Relaxed point defects in GeS (Pnma)

Each is one defect in a periodic cell, named by the atoms that it adds and removes. Nearby atoms may have rearranged, and its site needn't be the most stable one. Unless it was free, the lattice is the bulk crystal's, which may come from another functional.

V in place of one Ge atom (Ge23S24V, charge +3), loosely relaxed in r2SCAN+rVV10:
48
Lattice="0 -3.6045 -8.8481 0 -10.8135 0 -10.5729 0 -4.4241" pbc="T T T"
S -9.027 -11.907 -11.683
S -9.007 -4.316 -11.658
S -8.973 -8.12 -11.272
Ge -6.847 -11.761 -10.545
Ge -6.689 -8.138 -10.499
Ge -6.784 -4.456 -10.468
Ge -1.293 -8.112 -9.352
Ge -1.35 -11.7 -9.335
Ge -1.399 -4.484 -9.283
S -7.335 -2.679 -8.971
S -7.148 -9.967 -8.935
S -7.034 -6.301 -8.915
S -3.698 -11.72 -8.826
S -3.638 -8.12 -8.791
S -3.757 -4.517 -8.757
Ge -9.334 -6.333 -8.191
Ge -9.365 -9.916 -8.065
Ge -9.723 -2.843 -8.126
Ge -3.964 -9.928 -7.22
Ge -3.972 -6.355 -7.204
Ge -4.041 -2.67 -7.222
S -1.636 -9.905 -6.598
S -8.948 -4.558 -6.639
S -1.717 -2.668 -6.592
S -1.642 -6.298 -6.54
S -8.845 -8.232 -6.371
S -8.955 -11.54 -6.249
Ge -6.514 -11.787 -6.077
Ge -6.481 -4.466 -6.139
Ge -6.356 -7.974 -6.046
Ge -1.306 -4.45 -5.061
Ge -1.314 -11.68 -5.026
Ge -1.317 -8.138 -4.964
V -8.756 -9.932 -4.481
S -6.598 -9.912 -4.473
S -6.775 -6.229 -4.506
S -6.806 -2.734 -4.499
S -3.594 -11.702 -4.33
S -3.624 -8.126 -4.313
S -3.546 -4.503 -4.339
Ge -9.199 -6.25 -4.115
Ge -9.199 -2.772 -4.076
Ge -3.939 -2.704 -2.783
Ge -3.925 -9.929 -2.696
Ge -3.93 -6.318 -2.735
S -1.625 -9.921 -2.072
S -1.597 -6.304 -2.103
S -1.617 -2.682 -2.069

V in place of one Ge atom (Ge23S24V, charge +1, atomic moments summing to 1.8 μB), relaxed in r2SCAN+rVV10:
48
Lattice="0 -3.6045 -8.8481 0 -10.8135 0 -10.5729 0 -4.4241" pbc="T T T"
Ge -9.362 -9.907 -12.654
Ge -9.38 -6.323 -12.65
V -9.847 -13.52 -12.38
S -8.965 -8.11 -11.095
S -9.088 -11.672 -11.043
S -9.095 -4.536 -11.044
Ge -6.716 -11.701 -10.605
Ge -6.581 -8.078 -10.575
Ge -6.719 -4.444 -10.613
Ge -1.194 -8.116 -9.337
S -6.868 -9.897 -8.986
S -6.816 -6.256 -8.981
S -6.876 -2.682 -8.994
S -3.452 -11.756 -8.78
S -3.545 -8.126 -8.785
S -3.43 -4.508 -8.795
Ge -9.213 -9.888 -8.42
Ge -9.172 -6.286 -8.426
Ge -9.216 -2.724 -8.397
Ge -3.917 -9.944 -7.207
Ge -3.922 -6.321 -7.225
Ge -3.813 -2.736 -7.233
S -8.955 -11.73 -6.849
S -8.961 -8.073 -6.82
S -8.911 -4.506 -6.793
S -1.449 -2.706 -6.555
S -1.59 -9.885 -6.536
S -1.612 -6.31 -6.531
Ge -6.635 -4.475 -6.036
Ge -6.754 -11.622 -5.943
Ge -6.754 -8.17 -5.918
Ge -1.208 -11.654 -4.949
Ge -1.297 -8.097 -4.924
Ge -1.2 -4.547 -4.924
S -7.614 -9.922 -4.452
S -7.037 -6.283 -4.458
S -7.065 -2.681 -4.463
S -3.583 -11.77 -4.406
S -3.658 -8.115 -4.369
S -3.543 -4.517 -4.282
Ge -3.977 -9.963 -2.832
Ge -3.929 -6.349 -2.724
Ge -3.881 -2.694 -2.736
S -1.62 -9.92 -2.274
S -1.546 -6.359 -2.07
S -1.502 -2.668 -2.086
Ge -1.152 -0.807 -0.653
Ge -1.182 -8.218 -0.647

V in place of one Ge atom (Ge23S24V, charge -1, atomic moments summing to 1.8 μB), relaxed in r2SCAN+rVV10:
48
Lattice="0 -3.6045 -8.8481 0 -10.8135 0 -10.5729 0 -4.4241" pbc="T T T"
Ge -9.379 -9.915 -12.636
Ge -9.393 -6.292 -12.631
V -9.968 -13.512 -12.321
S -8.95 -8.102 -11.084
S -9.082 -11.652 -11.033
S -9.071 -4.566 -11.024
Ge -6.713 -11.703 -10.632
Ge -6.577 -8.078 -10.561
Ge -6.7 -4.463 -10.649
S -6.853 -9.907 -8.982
S -6.831 -6.265 -8.971
S -6.887 -2.687 -9.01
S -3.349 -11.788 -8.784
S -3.518 -8.12 -8.795
S -3.361 -4.461 -8.765
Ge -9.193 -9.897 -8.432
Ge -9.18 -6.291 -8.444
Ge -9.209 -2.714 -8.418
Ge -3.862 -9.955 -7.245
Ge -3.856 -6.315 -7.223
Ge -3.825 -2.707 -7.195
S -8.952 -11.733 -6.858
S -8.954 -8.084 -6.824
S -8.923 -4.503 -6.808
S -1.574 -9.901 -6.516
S -1.581 -6.302 -6.478
S -1.496 -2.731 -6.441
Ge -6.748 -11.584 -5.951
Ge -6.652 -4.481 -6.04
Ge -6.748 -8.204 -5.946
Ge -1.262 -11.678 -4.889
Ge -1.322 -8.106 -4.897
Ge -1.303 -4.568 -4.738
S -7.603 -9.914 -4.456
S -7.047 -6.298 -4.477
S -7.065 -2.672 -4.483
S -3.639 -11.743 -4.399
S -3.697 -8.122 -4.388
S -3.675 -4.512 -4.36
Ge -3.969 -9.94 -2.815
Ge -3.917 -6.33 -2.744
Ge -3.877 -2.71 -2.735
S -1.579 -9.913 -2.33
S -1.582 -6.333 -2.211
S -1.541 -2.678 -2.189
Ge -1.194 -4.515 -0.685
Ge -1.063 -8.425 -0.561
Ge -1.081 -0.591 -0.559

V in place of one Ge atom (Ge23S24V, charge -3, atomic moments summing to 3 μB), loosely relaxed in r2SCAN+rVV10:
48
Lattice="0 -3.6045 -8.8481 0 -10.8135 0 -10.5729 0 -4.4241" pbc="T T T"
Ge -9.464 -9.899 -12.57
Ge -9.482 -6.244 -12.526
V -9.956 -13.56 -12.186
S -9.035 -11.618 -10.987
S -8.917 -8.101 -10.984
S -8.987 -4.598 -10.9
Ge -6.68 -11.689 -10.614
Ge -6.623 -4.484 -10.575
Ge -6.559 -8.084 -10.515
S -6.872 -2.672 -8.979
S -6.801 -9.912 -8.939
S -6.788 -6.282 -8.887
S -3.215 -11.782 -8.798
S -3.542 -8.124 -8.85
S -3.249 -4.432 -8.744
Ge -9.183 -9.897 -8.482
Ge -9.171 -6.293 -8.511
Ge -9.218 -2.693 -8.439
Ge -3.782 -9.991 -7.293
Ge -3.779 -6.262 -7.248
Ge -3.759 -2.674 -7.211
S -8.963 -11.715 -6.863
S -8.956 -8.106 -6.849
S -8.972 -4.494 -6.843
S -1.536 -9.891 -6.484
S -1.562 -6.323 -6.452
S -1.482 -2.72 -6.366
Ge -6.705 -4.477 -6.054
Ge -6.776 -11.58 -5.904
Ge -6.783 -8.231 -5.921
Ge -1.291 -11.691 -4.832
Ge -1.36 -8.097 -4.841
S -3.833 -4.532 -4.566
S -7.115 -6.294 -4.5
Ge -1.411 -4.553 -4.548
S -7.13 -2.68 -4.479
S -3.687 -11.695 -4.435
S -7.627 -9.926 -4.399
S -3.746 -8.167 -4.423
Ge -4.04 -6.318 -2.888
Ge -4.012 -2.742 -2.896
Ge -3.848 -9.937 -2.724
S -1.501 -9.894 -2.372
S -1.743 -6.283 -2.405
S -1.719 -2.776 -2.44
Ge -1.311 -4.52 -0.866
Ge -0.799 -8.461 -0.503
Ge -0.834 -0.573 -0.522

V in place of one Ge atom (Ge23S24V, charge -2, atomic moments summing to 2.4 μB), relaxed in r2SCAN+rVV10:
48
Lattice="0 -3.6045 -8.8481 0 -10.8135 0 -10.5729 0 -4.4241" pbc="T T T"
Ge -9.39 -9.904 -12.638
Ge -9.406 -6.308 -12.583
V -9.971 -13.598 -12.227
S -9.084 -11.651 -11.046
S -8.914 -8.126 -11.042
S -9.004 -4.624 -10.943
Ge -6.716 -11.723 -10.644
Ge -6.65 -4.5 -10.602
Ge -6.551 -8.097 -10.528
S -6.842 -9.939 -8.973
S -6.883 -2.693 -9.006
S -6.799 -6.301 -8.911
S -3.286 -11.775 -8.802
S -3.53 -8.108 -8.823
S -3.334 -4.419 -8.757
Ge -9.163 -6.311 -8.47
Ge -9.194 -9.919 -8.434
Ge -9.214 -2.724 -8.424
Ge -3.835 -9.977 -7.286
Ge -3.807 -6.292 -7.225
Ge -3.82 -2.648 -7.203
S -8.951 -11.754 -6.858
S -8.957 -8.107 -6.821
S -8.936 -4.515 -6.823
S -1.561 -9.893 -6.525
S -1.566 -6.294 -6.443
S -1.509 -2.729 -6.396
Ge -6.655 -4.488 -6.062
Ge -6.751 -11.601 -5.931
Ge -6.761 -8.247 -5.937
Ge -1.273 -11.678 -4.883
Ge -1.351 -8.103 -4.891
Ge -1.384 -4.56 -4.582
S -7.045 -6.312 -4.503
S -3.783 -4.476 -4.458
S -7.073 -2.697 -4.48
S -3.656 -11.697 -4.407
S -7.622 -9.953 -4.426
S -3.728 -8.15 -4.411
Ge -3.906 -9.921 -2.77
Ge -3.998 -6.302 -2.835
Ge -3.933 -2.699 -2.793
S -1.687 -6.244 -2.411
S -1.518 -9.867 -2.33
S -1.618 -2.704 -2.286
Ge -1.251 -4.531 -0.803
Ge -0.88 -8.383 -0.482
Ge -1.058 -0.423 -0.5

V in place of one Ge atom (Ge23S24V, atomic moments summing to 2.5 μB), loosely relaxed in r2SCAN+rVV10:
48
Lattice="0 -3.6045 -8.8481 0 -10.8135 0 -10.5729 0 -4.4241" pbc="T T T"
Ge -9.328 -9.917 -12.645
Ge -9.354 -6.293 -12.637
V -9.941 -13.505 -12.394
S -8.958 -8.103 -11.096
S -9.076 -11.651 -11.043
S -9.075 -4.558 -11.04
Ge -6.71 -11.699 -10.621
Ge -6.588 -8.079 -10.554
Ge -6.695 -4.464 -10.645
Ge -1.185 -8.113 -9.324
S -6.88 -9.9 -8.977
S -6.838 -6.267 -8.97
S -6.907 -2.69 -9.011
S -3.462 -11.756 -8.779
S -3.552 -8.126 -8.779
S -3.434 -4.512 -8.797
Ge -9.215 -9.887 -8.414
Ge -9.177 -6.291 -8.421
Ge -9.216 -2.72 -8.401
Ge -3.931 -9.944 -7.204
Ge -3.926 -6.318 -7.217
Ge -3.828 -2.739 -7.229
S -8.963 -11.731 -6.848
S -8.962 -8.078 -6.809
S -8.917 -4.506 -6.792
S -1.602 -9.893 -6.532
S -1.607 -6.316 -6.533
S -1.476 -2.711 -6.533
Ge -6.75 -11.588 -5.963
Ge -6.741 -8.197 -5.957
Ge -6.644 -4.476 -6.046
Ge -1.214 -11.667 -4.942
Ge -1.302 -8.103 -4.925
Ge -1.17 -4.556 -4.924
S -7.568 -9.908 -4.469
S -7.025 -6.291 -4.473
S -7.057 -2.672 -4.484
S -3.591 -11.779 -4.398
S -3.663 -8.105 -4.373
S -3.529 -4.516 -4.28
Ge -3.991 -9.959 -2.837
Ge -3.915 -6.338 -2.725
Ge -3.87 -2.705 -2.722
S -1.631 -9.912 -2.278
S -1.535 -6.361 -2.063
S -1.489 -2.659 -2.074
Ge -1.174 -8.224 -0.634
Ge -1.144 -0.789 -0.647

V in place of one Ge atom (Ge23S24V, charge +2, atomic moments summing to 1 μB), loosely relaxed in r2SCAN+rVV10:
48
Lattice="0 -3.6045 -8.8481 0 -10.8135 0 -10.5729 0 -4.4241" pbc="T T T"
Ge -9.404 -9.889 -12.652
Ge -9.398 -6.307 -12.627
V -9.817 -13.475 -12.379
S -9.079 -11.669 -11.052
S -8.958 -8.109 -11.103
S -9.077 -4.536 -11.036
Ge -6.704 -11.707 -10.602
Ge -6.578 -8.073 -10.585
Ge -6.698 -4.451 -10.643
Ge -1.195 -8.102 -9.34
S -6.881 -9.9 -9.008
S -6.838 -6.252 -8.998
S -6.898 -2.677 -9.002
S -3.442 -11.755 -8.799
S -3.521 -8.133 -8.779
S -3.448 -4.508 -8.789
Ge -9.212 -9.898 -8.414
Ge -9.182 -6.294 -8.42
Ge -9.223 -2.73 -8.369
Ge -3.925 -9.956 -7.218
Ge -3.922 -6.325 -7.217
Ge -3.83 -2.725 -7.244
S -8.976 -11.724 -6.844
S -8.95 -8.086 -6.832
S -8.902 -4.511 -6.798
S -1.454 -2.699 -6.57
S -1.596 -9.904 -6.532
S -1.6 -6.316 -6.533
Ge -6.615 -4.499 -6.03
Ge -6.758 -11.629 -5.919
Ge -6.735 -8.173 -5.912
Ge -1.16 -4.535 -4.956
Ge -1.229 -11.668 -4.941
Ge -1.287 -8.104 -4.942
S -7.09 -6.285 -4.463
S -7.089 -2.699 -4.476
S -3.597 -11.779 -4.393
S -7.576 -9.911 -4.439
S -3.636 -8.116 -4.344
S -3.513 -4.516 -4.284
Ge -3.979 -9.972 -2.82
Ge -3.89 -6.33 -2.715
Ge -3.897 -2.713 -2.744
S -1.625 -9.927 -2.26
S -1.521 -6.335 -2.078
S -1.539 -2.661 -2.075
Ge -1.172 -8.202 -0.655
Ge -1.186 -0.806 -0.629

V in place of one Ge atom (Ge23S24V, charge +2, atomic moments summing to 1 μB), loosely relaxed in HSE06:
48
Lattice="0 -3.6045 -8.8481 0 -10.8135 0 -10.5729 0 -4.4241" pbc="T T T"
Ge -9.397 -9.887 -12.654
Ge -9.406 -6.317 -12.663
V -9.844 -13.504 -12.365
S -9.097 -11.68 -11.062
S -8.971 -8.096 -11.091
S -9.113 -4.529 -11.057
Ge -6.728 -11.694 -10.619
Ge -6.608 -8.07 -10.584
Ge -6.739 -4.433 -10.644
Ge -1.203 -8.109 -9.32
S -6.92 -9.894 -9.011
S -6.867 -6.242 -9.004
S -6.943 -2.666 -9.015
S -3.427 -11.759 -8.778
S -3.54 -8.129 -8.776
S -3.423 -4.501 -8.776
Ge -9.232 -9.894 -8.425
Ge -9.179 -6.287 -8.411
Ge -9.236 -2.727 -8.377
Ge -3.895 -9.946 -7.209
Ge -3.893 -6.326 -7.211
Ge -3.803 -2.726 -7.224
S -9 -11.72 -6.858
S -8.987 -8.084 -6.842
S -8.922 -4.507 -6.808
S -1.428 -2.703 -6.557
S -1.573 -9.894 -6.522
S -1.573 -6.32 -6.533
Ge -6.635 -4.489 -6.025
Ge -6.781 -11.625 -5.948
Ge -6.77 -8.188 -5.916
Ge -1.133 -4.554 -4.955
Ge -1.196 -11.657 -4.934
Ge -1.259 -8.106 -4.933
S -7.084 -6.296 -4.465
S -7.095 -2.683 -4.473
S -3.545 -11.78 -4.395
S -7.636 -9.926 -4.446
S -3.6 -8.117 -4.363
S -3.439 -4.527 -4.256
Ge -3.945 -9.964 -2.84
Ge -3.87 -6.359 -2.721
Ge -3.852 -2.705 -2.73
S -1.615 -9.918 -2.273
S -1.527 -6.364 -2.052
S -1.509 -2.652 -2.053
Ge -1.186 -8.23 -0.648
Ge -1.177 -0.787 -0.641

V in place of one Ge atom (Ge23S24V, charge +1, atomic moments summing to 1.8 μB), loosely relaxed in HSE06:
48
Lattice="0 -3.6045 -8.8481 0 -10.8135 0 -10.5729 0 -4.4241" pbc="T T T"
Ge -9.349 -9.895 -12.669
Ge -9.371 -6.329 -12.672
V -9.827 -13.51 -12.363
S -9.104 -11.665 -11.052
S -8.959 -8.101 -11.1
S -9.126 -4.539 -11.056
Ge -6.731 -11.704 -10.601
Ge -6.589 -8.077 -10.558
Ge -6.742 -4.439 -10.619
Ge -1.21 -8.119 -9.317
S -6.897 -9.902 -8.986
S -6.838 -6.248 -8.981
S -6.919 -2.683 -8.992
S -3.439 -11.769 -8.776
S -3.555 -8.13 -8.793
S -3.411 -4.502 -8.789
Ge -9.222 -9.881 -8.414
Ge -9.175 -6.282 -8.415
Ge -9.236 -2.723 -8.388
Ge -3.904 -9.943 -7.211
Ge -3.906 -6.326 -7.23
Ge -3.791 -2.739 -7.222
S -8.977 -11.724 -6.847
S -8.974 -8.073 -6.81
S -8.914 -4.504 -6.787
S -1.426 -2.703 -6.558
S -1.59 -9.884 -6.541
S -1.609 -6.319 -6.543
Ge -6.649 -4.473 -6.035
Ge -6.787 -11.608 -5.943
Ge -6.774 -8.181 -5.918
Ge -1.194 -11.649 -4.952
Ge -1.288 -8.099 -4.934
Ge -1.175 -4.564 -4.94
S -7.036 -6.288 -4.453
S -7.066 -2.673 -4.457
S -3.554 -11.772 -4.417
S -7.639 -9.92 -4.436
S -3.639 -8.119 -4.378
S -3.502 -4.516 -4.279
Ge -3.951 -9.968 -2.848
Ge -3.901 -6.354 -2.736
Ge -3.854 -2.691 -2.74
S -1.606 -9.919 -2.281
S -1.536 -6.368 -2.053
S -1.493 -2.663 -2.064
Ge -1.166 -0.794 -0.657
Ge -1.197 -8.233 -0.65

V in place of one Ge atom (Ge23S24V, atomic moments summing to 2.5 μB), relaxed in HSE06:
48
Lattice="0 -3.6045 -8.8481 0 -10.8135 0 -10.5729 0 -4.4241" pbc="T T T"
Ge -9.322 -9.909 -12.65
Ge -9.345 -6.3 -12.641
V -9.932 -13.504 -12.382
S -8.942 -8.101 -11.094
S -9.076 -11.639 -11.044
S -9.075 -4.567 -11.04
Ge -6.728 -11.696 -10.612
Ge -6.714 -4.464 -10.635
Ge -6.587 -8.081 -10.536
Ge -1.196 -8.116 -9.314
S -6.892 -9.9 -8.967
S -6.847 -6.263 -8.966
S -6.924 -2.689 -9.013
S -3.458 -11.764 -8.777
S -3.553 -8.126 -8.784
S -3.425 -4.506 -8.794
Ge -9.218 -9.883 -8.41
Ge -9.177 -6.289 -8.417
Ge -9.223 -2.719 -8.402
Ge -3.92 -9.944 -7.21
Ge -3.914 -6.32 -7.222
Ge -3.83 -2.74 -7.221
S -8.966 -11.729 -6.853
S -8.963 -8.075 -6.807
S -8.917 -4.503 -6.795
S -1.603 -9.892 -6.532
S -1.606 -6.32 -6.541
S -1.485 -2.709 -6.532
Ge -6.761 -11.583 -5.961
Ge -6.655 -4.476 -6.04
Ge -6.754 -8.203 -5.949
Ge -1.21 -11.663 -4.945
Ge -1.292 -8.102 -4.932
Ge -1.163 -4.56 -4.939
S -7.562 -9.911 -4.47
S -7.027 -6.292 -4.467
S -7.058 -2.668 -4.477
S -3.573 -11.776 -4.402
S -3.644 -8.11 -4.381
S -3.502 -4.519 -4.275
Ge -3.978 -9.959 -2.845
Ge -3.907 -6.347 -2.733
Ge -3.855 -2.702 -2.726
S -1.633 -9.913 -2.282
S -1.539 -6.356 -2.061
S -1.487 -2.668 -2.071
Ge -1.167 -0.795 -0.662
Ge -1.199 -8.219 -0.65

V in place of one Ge atom (Ge23S24V, charge -1, atomic moments summing to 1.9 μB), relaxed in HSE06:
48
Lattice="0 -3.6045 -8.8481 0 -10.8135 0 -10.5729 0 -4.4241" pbc="T T T"
Ge -9.374 -9.91 -12.647
Ge -9.387 -6.299 -12.633
V -9.962 -13.516 -12.323
S -8.933 -8.106 -11.085
S -9.083 -11.638 -11.029
S -9.068 -4.578 -11.02
Ge -6.727 -11.703 -10.628
Ge -6.712 -4.464 -10.646
Ge -6.58 -8.078 -10.544
S -6.869 -9.909 -8.975
S -6.843 -6.26 -8.968
S -6.908 -2.688 -9.014
S -3.339 -11.792 -8.778
S -3.506 -8.118 -8.796
S -3.356 -4.465 -8.761
Ge -9.203 -9.887 -8.432
Ge -9.182 -6.293 -8.441
Ge -9.22 -2.716 -8.417
Ge -3.847 -9.954 -7.245
Ge -3.842 -6.317 -7.222
Ge -3.808 -2.712 -7.195
S -8.956 -11.728 -6.866
S -8.953 -8.083 -6.829
S -8.913 -4.504 -6.812
S -1.575 -9.897 -6.51
S -1.581 -6.304 -6.473
S -1.497 -2.73 -6.441
Ge -6.653 -4.478 -6.035
Ge -6.773 -11.581 -5.932
Ge -6.772 -8.207 -5.929
Ge -1.254 -11.676 -4.889
Ge -1.316 -8.103 -4.892
Ge -1.292 -4.567 -4.749
S -7.053 -6.29 -4.468
S -7.074 -2.679 -4.47
S -3.62 -11.743 -4.404
S -7.6 -9.912 -4.448
S -3.679 -8.127 -4.389
S -3.656 -4.514 -4.362
Ge -3.953 -9.945 -2.817
Ge -3.913 -6.332 -2.75
Ge -3.871 -2.71 -2.742
S -1.574 -9.913 -2.339
S -1.591 -6.322 -2.217
S -1.547 -2.685 -2.195
Ge -1.197 -4.516 -0.686
Ge -1.082 -8.41 -0.587
Ge -1.106 -0.607 -0.582

V in place of one Ge atom (Ge23S24V, charge -2, atomic moments summing to 2.5 μB), relaxed in HSE06:
48
Lattice="0 -3.6045 -8.8481 0 -10.8135 0 -10.5729 0 -4.4241" pbc="T T T"
Ge -9.38 -9.893 -12.635
Ge -9.389 -6.323 -12.587
V -9.968 -13.598 -12.204
S -9.094 -11.639 -11.025
S -8.896 -8.125 -11.038
S -9.011 -4.64 -10.936
Ge -6.743 -11.714 -10.638
Ge -6.671 -4.501 -10.602
Ge -6.546 -8.101 -10.514
S -6.862 -9.936 -8.966
S -6.908 -2.692 -9.015
S -6.816 -6.298 -8.914
S -3.282 -11.79 -8.793
S -3.505 -8.108 -8.83
S -3.32 -4.401 -8.749
Ge -9.17 -6.315 -8.455
Ge -9.21 -9.91 -8.43
Ge -9.225 -2.728 -8.426
Ge -3.813 -9.97 -7.287
Ge -3.775 -6.287 -7.233
Ge -3.797 -2.648 -7.182
S -8.957 -11.751 -6.865
S -8.963 -8.11 -6.812
S -8.921 -4.517 -6.825
S -1.556 -9.892 -6.521
S -1.556 -6.289 -6.432
S -1.512 -2.73 -6.375
Ge -6.65 -4.494 -6.049
Ge -6.768 -11.59 -5.928
Ge -6.78 -8.265 -5.92
Ge -1.261 -11.675 -4.878
Ge -1.344 -8.102 -4.887
Ge -1.385 -4.564 -4.568
S -7.049 -6.319 -4.49
S -3.785 -4.486 -4.477
S -7.077 -2.694 -4.475
S -3.632 -11.689 -4.407
S -7.63 -9.957 -4.418
S -3.712 -8.154 -4.421
Ge -4.001 -6.301 -2.86
Ge -3.883 -9.916 -2.777
Ge -3.924 -2.71 -2.815
S -1.694 -6.242 -2.452
S -1.506 -9.857 -2.338
S -1.627 -2.715 -2.313
Ge -1.247 -4.542 -0.839
Ge -0.935 -8.383 -0.501
Ge -1.069 -0.407 -0.505

V in place of one Ge atom (Ge23S24V, charge -3, atomic moments summing to 3 μB), relaxed in HSE06:
48
Lattice="0 -3.6045 -8.8481 0 -10.8135 0 -10.5729 0 -4.4241" pbc="T T T"
Ge -9.439 -9.89 -12.565
Ge -9.446 -6.277 -12.529
V -9.961 -13.544 -12.153
S -9.038 -11.6 -10.966
S -8.903 -8.099 -10.987
S -8.999 -4.61 -10.909
Ge -6.7 -11.685 -10.598
Ge -6.658 -4.475 -10.578
Ge -6.549 -8.082 -10.499
S -6.894 -2.672 -8.979
S -6.822 -9.907 -8.931
S -3.525 -8.127 -8.862
S -6.809 -6.272 -8.9
S -3.212 -11.811 -8.781
S -3.23 -4.409 -8.726
Ge -9.197 -9.89 -8.47
Ge -9.178 -6.297 -8.495
Ge -9.227 -2.69 -8.441
Ge -3.773 -9.996 -7.304
Ge -3.761 -6.261 -7.261
Ge -3.758 -2.676 -7.182
S -8.963 -11.711 -6.868
S -8.96 -8.099 -6.842
S -8.958 -4.494 -6.847
S -1.541 -9.898 -6.484
S -1.563 -6.33 -6.451
S -1.495 -2.716 -6.349
Ge -6.701 -4.475 -6.042
Ge -6.782 -11.564 -5.9
Ge -6.791 -8.234 -5.913
Ge -1.357 -8.1 -4.85
Ge -1.291 -11.69 -4.829
S -3.833 -4.543 -4.584
Ge -1.421 -4.549 -4.555
S -7.111 -6.297 -4.483
S -7.117 -2.672 -4.469
S -3.671 -11.684 -4.435
S -7.621 -9.918 -4.402
S -3.728 -8.182 -4.422
Ge -4.034 -6.318 -2.906
Ge -4.006 -2.753 -2.923
Ge -3.819 -9.941 -2.719
S -1.721 -2.796 -2.476
S -1.476 -9.901 -2.38
S -1.746 -6.281 -2.438
Ge -1.303 -4.53 -0.892
Ge -0.845 -8.463 -0.516
Ge -0.87 -0.56 -0.522

V in place of one Ge atom (Ge23S24V, charge +3), relaxed in HSE06:
48
Lattice="0 -3.6045 -8.8481 0 -10.8135 0 -10.5729 0 -4.4241" pbc="T T T"
S -9.007 -11.921 -11.719
S -8.978 -4.285 -11.691
S -8.97 -8.116 -11.286
Ge -6.861 -11.762 -10.537
Ge -6.695 -8.142 -10.487
Ge -6.779 -4.461 -10.472
Ge -1.295 -8.115 -9.354
Ge -1.353 -11.696 -9.328
Ge -1.402 -4.49 -9.281
S -7.36 -2.689 -8.978
S -7.18 -9.971 -8.933
S -7.046 -6.302 -8.904
S -3.691 -11.721 -8.828
S -3.628 -8.116 -8.794
S -3.753 -4.515 -8.758
Ge -9.332 -6.344 -8.163
Ge -9.726 -2.864 -8.128
Ge -9.38 -9.906 -8.024
Ge -3.958 -9.928 -7.231
Ge -3.969 -6.351 -7.214
Ge -4.034 -2.671 -7.229
S -1.65 -9.905 -6.606
S -8.951 -4.558 -6.631
S -1.729 -2.669 -6.597
S -1.655 -6.291 -6.544
S -8.824 -8.244 -6.328
S -8.948 -11.513 -6.198
Ge -6.492 -4.469 -6.158
Ge -6.537 -11.792 -6.069
Ge -6.377 -7.968 -6.042
Ge -1.318 -4.446 -5.079
Ge -1.332 -11.677 -5.033
Ge -1.33 -8.138 -4.976
V -8.687 -9.931 -4.477
S -6.573 -9.92 -4.456
S -6.784 -6.22 -4.515
S -6.813 -2.742 -4.507
S -3.596 -11.702 -4.335
S -3.625 -8.126 -4.322
S -3.528 -4.504 -4.335
Ge -9.199 -6.248 -4.12
Ge -9.202 -2.766 -4.084
Ge -3.925 -2.706 -2.784
Ge -3.907 -9.925 -2.705
Ge -3.918 -6.319 -2.738
S -1.622 -9.919 -2.061
S -1.598 -6.307 -2.102
S -1.621 -2.681 -2.071
